Relaxed structures: P2/c LuTaO4(11-1) on Pnnm CaBr2(100)

2 cells of LuTaO4(11-1) on 3 of CaBr2(100), with [101] along [010]; the film is strained by +1.2% and −1.5% in the plane and +0.4% along its normal. The learned potential PET-MAD placed the film on the substrate, for up to three pairs of terminations. DFT then relaxed up to 6 Å on each side of the interface, with the rest of the substrate held and the rest of the film rigid, and the same atoms of each slab alone.

The strained slab of P2/c LuTaO4(11-1) alone (24 Lu, 96 O and 24 Ta atoms), relaxed in r2SCAN+rVV10:
144
Lattice="0 6.8963 0 -12.9992 0 0 0 0 32" pbc="T T F"
O -6.74 3.096 7.132
O -0.24 6.544 7.132
O -3.031 1.918 7.398
O -9.531 5.366 7.398
O -7.165 0.003 7.487
O -0.666 3.451 7.487
O -9.936 1.371 7.794
O -3.436 4.82 7.794
Ta -6.111 1.721 8.22
Lu -9.107 3.4 8.248
Ta -12.61 5.169 8.22
Lu -2.608 6.848 8.248
O -4.798 0.221 8.282
Lu -12.165 1.624 8.318
Ta -2.367 3.327 8.324
O -11.298 3.669 8.282
Lu -5.666 5.072 8.318
Ta -8.866 6.776 8.324
O -5.125 3.044 9.161
O -11.624 6.492 9.161
O -1.197 1.514 9.251
O -7.69 1.738 9.265
O -7.697 4.962 9.251
O -1.19 5.186 9.265
O -2.691 3.25 10.302
O -9.191 6.698 10.302
O -9.416 3.365 10.416
O -2.917 6.813 10.416
O -11.743 1.881 10.472
O -5.244 5.329 10.472
O -5.664 1.231 11.056
O -12.163 4.679 11.056
Ta -1.647 1.515 11.163
Ta -8.146 4.963 11.163
Lu -4.74 3.272 11.291
Lu -11.24 6.72 11.291
Lu -7.89 1.488 11.429
Lu -1.391 4.936 11.429
Ta -11.031 3.274 11.514
Ta -4.532 6.722 11.514
O -0.509 0.098 11.591
O -7.008 3.546 11.591
O -0.873 2.903 12.183
O -7.373 6.351 12.183
O -3.305 1.472 12.265
O -9.804 4.92 12.265
O -9.914 1.517 12.36
O -3.414 4.966 12.36
O -11.431 3.147 13.433
O -4.931 6.595 13.433
O -5.038 3.204 13.533
O -11.538 6.652 13.533
O -7.398 1.761 13.601
O -0.899 5.21 13.601
O -1.349 1.105 14.223
O -7.849 4.553 14.223
Ta -10.336 1.412 14.285
Ta -3.836 4.86 14.285
Lu -0.456 3.156 14.398
Lu -6.956 6.604 14.398
Lu -3.555 1.402 14.509
Lu -10.055 4.85 14.509
Ta -6.676 3.148 14.62
Ta -0.177 6.596 14.62
O -9.165 0.006 14.685
O -2.665 3.454 14.685
O -9.616 2.797 15.308
O -3.116 6.245 15.308
O -11.974 1.355 15.372
O -5.475 4.803 15.372
O -5.58 1.415 15.473
O -12.079 4.863 15.473
O -7.089 3.063 16.541
O -0.589 6.511 16.541
O -0.696 3.12 16.64
O -7.195 6.568 16.64
O -3.056 1.677 16.709
O -9.555 5.126 16.709
O -10.006 1.021 17.33
O -3.506 4.469 17.33
Ta -5.993 1.328 17.393
Ta -12.493 4.776 17.393
Lu -9.113 3.072 17.505
Lu -2.614 6.52 17.505
Lu -12.212 1.318 17.617
Lu -5.713 4.766 17.617
Ta -2.334 3.064 17.728
Ta -8.833 6.512 17.728
O -11.322 3.37 17.792
O -4.822 6.818 17.792
O -5.274 2.713 18.415
O -11.773 6.161 18.415
O -7.632 1.27 18.479
O -1.132 4.719 18.479
O -1.237 1.331 18.58
O -7.737 4.779 18.58
O -2.746 2.979 19.648
O -9.246 6.427 19.648
O -9.352 3.036 19.747
O -2.853 6.484 19.747
O -11.787 1.597 19.853
O -5.287 5.045 19.853
O -5.651 0.929 20.431
O -12.15 4.377 20.431
Ta -1.632 1.224 20.504
Ta -8.132 4.672 20.504
Lu -4.771 2.997 20.602
Lu -11.271 6.446 20.602
Lu -7.914 1.22 20.743
Lu -1.415 4.668 20.743
Ta -11.001 2.972 20.87
Ta -4.502 6.42 20.87
O -7.003 3.272 20.962
O -0.504 6.72 20.962
O -3.24 1.129 21.607
O -0.925 2.601 21.564
O -9.74 4.577 21.607
O -7.424 6.049 21.564
O -9.964 1.26 21.747
O -3.465 4.708 21.747
O -4.975 2.784 22.782
O -11.458 2.976 22.782
O -11.474 6.232 22.782
O -4.959 6.424 22.782
O -7.534 1.47 22.897
O -1.034 4.919 22.897
Ta -10.293 1.167 23.733
Lu -0.485 2.86 23.746
Ta -3.794 4.615 23.733
Lu -6.985 6.308 23.746
O -1.354 0.81 23.786
Lu -3.551 1.088 23.813
Ta -6.543 2.776 23.843
O -7.853 4.258 23.786
Lu -10.051 4.536 23.813
Ta -0.043 6.225 23.843
O -2.725 3.133 24.269
O -9.224 6.581 24.269
O -11.99 1.052 24.585
O -5.491 4.501 24.585
O -9.632 2.573 24.67
O -3.132 6.021 24.67
O -5.905 1.41 24.939
O -12.405 4.858 24.939
